Relaxed crystal structures

LiBiF4 (I41/a), relaxed in PBE:
{"group": "I4_1/a", "origin": 2, "cell": {"a": 5.353, "c": 11.348}, "sites": [["Li", "4a", 0, 0.25, 0.125], ["Bi", "4b", 0, 0.25, 0.625], ["F", "16f", 0.1602, 0.0256, 0.7953]]}

LiSbF6 (P-31c), relaxed in PBE:
{"group": "P-31c", "cell": {"a": 5.206, "c": 9.606}, "sites": [["Sb", "2b", 0, 0, 0], ["Li", "2c", "1/3", "2/3", 0.25], ["F", "12i", 0.2749, 0.3212, 0.116]]}

Li2SiF6 (P42/mnm), relaxed in PBE:
{"group": "P4_2/mnm", "cell": {"a": 4.566, "c": 8.717}, "sites": [["Si", "2a", 0, 0, 0], ["Li", "4e", 0, 0, 0.3383], ["F", "4f", 0.2666, 0.2666, 0], ["F", "8j", 0.3167, 0.3167, 0.3577]]}
